Relaxed crystal structures

PtP4F12 (I-43m), relaxed in r2SCAN+D4:
{"group": "I-43m", "cell": {"a": 8.098}, "sites": [["Pt", "2a", 0, 0, 0], ["P", "8c", 0.1585, 0.1585, 0.1585], ["F", "24g", 0.1446, 0.1446, 0.3499]]}

PClF2 (Pnma), relaxed in r2SCAN+D4:
{"group": "Pnma", "cell": {"a": 10.03, "b": 7.779, "c": 4.274}, "sites": [["P", "4c", 0.3256, 0.25, 0.1224], ["Cl", "4c", 0.523, 0.25, 0.9863], ["F", "8d", 0.3321, 0.098, 0.3679]]}

PSF3 (Pnma), relaxed in r2SCAN+D3:
{"group": "Pnma", "cell": {"a": 10.917, "b": 7.579, "c": 4.478}, "sites": [["P", "4c", 0.0904, 0.25, 0.2039], ["S", "4c", -0.0674, 0.25, 0.0408], ["F", "4c", 0.1987, 0.25, 0.9835], ["F", "8d", 0.1282, 0.0949, 0.4059]]}
